Relaxed crystal structures

Mn3Co3Ge2P (P-62m), relaxed in r2SCAN:
{"group": "P-62m", "cell": {"a": 6.131, "c": 3.414}, "sites": [["Mn", "3g", 0.5992, 0, 0.5], ["Co", "3f", 0.2396, 0, 0], ["Ge", "2c", "1/3", "2/3", 0], ["P", "1b", 0, 0, 0.5]]}

Mn3Co3Ge2Si (P-62m), relaxed in r2SCAN:
{"group": "P-62m", "cell": {"a": 6.433, "c": 3.201}, "sites": [["Mn", "3g", 0.6054, 0, 0.5], ["Co", "3f", 0.2525, 0, 0], ["Ge", "2c", "1/3", "2/3", 0], ["Si", "1b", 0, 0, 0.5]]}

Mn3Co3Ge2As (P-62m), relaxed in r2SCAN:
{"group": "P-62m", "cell": {"a": 6.151, "c": 3.545}, "sites": [["Mn", "3g", 0.5845, 0, 0.5], ["Co", "3f", 0.2475, 0, 0], ["Ge", "2c", "1/3", "2/3", 0], ["As", "1b", 0, 0, 0.5]]}

Mn3Co3GeSiP (P-6), relaxed in r2SCAN:
{"group": "P-6", "cell": {"a": 6.044, "c": 3.414}, "sites": [["Mn", "3k", 0.5991, 0.011, 0.5], ["Co", "3j", 0.2467, 0.0079, 0], ["Ge", "1c", "1/3", "2/3", 0], ["Si", "1e", "2/3", "1/3", 0], ["P", "1b", 0, 0, 0.5]]}

VMn2Co3Ge2P (Amm2), relaxed in r2SCAN:
{"group": "Amm2", "cell": {"a": 3.376, "b": 10.665, "c": 6.269}, "sites": [["Mn", "4e", 0.5, 0.3019, 0.7], ["V", "2b", 0.5, 0, 0.6019], ["Co", "2a", 0, 0, 0.241], ["Co", "4d", 0, 0.1203, 0.8823], ["Ge", "4d", 0, 0.3324, 0.0034], ["P", "2b", 0.5, 0, -0.0137]]}

VMn2Co3Ge2Si (Amm2), relaxed in r2SCAN:
{"group": "Amm2", "cell": {"a": 3.101, "b": 11.278, "c": 6.551}, "sites": [["Mn", "4e", 0.5, 0.3053, 0.698], ["V", "2b", 0.5, 0, 0.6143], ["Co", "2a", 0, 0, 0.2557], ["Co", "4d", 0, 0.13, 0.8784], ["Ge", "4d", 0, 0.3348, 0.0046], ["Si", "2b", 0.5, 0, -0.0005]]}

VMn2Co3Ge3 (Amm2), relaxed in r2SCAN:
{"group": "Amm2", "cell": {"a": 3.121, "b": 11.439, "c": 6.606}, "sites": [["Mn", "4e", 0.5, 0.304, 0.7], ["V", "2b", 0.5, 0, 0.6106], ["Co", "2a", 0, 0, 0.2648], ["Co", "4d", 0, 0.136, 0.8739], ["Ge", "4d", 0, 0.3353, 0.0054], ["Ge", "2b", 0.5, 0, -0.0024]]}

VMn2Co3Ge3 (Pnma), relaxed in r2SCAN:
{"group": "Pnma", "cell": {"a": 5.858, "b": 11.627, "c": 6.866}, "sites": [["V", "4c", 0.0067, 0.25, 0.2085], ["Mn", "8d", 0.014, 0.5846, 0.1993], ["Co", "4c", 0.1639, 0.25, 0.5635], ["Co", "8d", 0.1592, 0.5808, 0.5562], ["Ge", "4c", 0.7626, 0.25, 0.602], ["Ge", "8d", 0.7663, 0.5848, 0.617]]}

VMn2Co3Ge3 (Ima2), relaxed in r2SCAN:
{"group": "Ima2", "cell": {"a": 6.806, "b": 10.899, "c": 6.304}, "sites": [["Mn", "4b", 0.25, 0.0064, 0], ["V", "4b", 0.25, 0.2147, 0.37], ["Mn", "4b", 0.25, 0.6901, 0.8923], ["Co", "4a", 0, 0, 0.3363], ["Co", "8c", 0.0379, 0.627, 0.2185], ["Ge", "4b", 0.25, 0.0285, 0.5995], ["Ge", "8c", 0.0056, 0.6691, 0.5861]]}
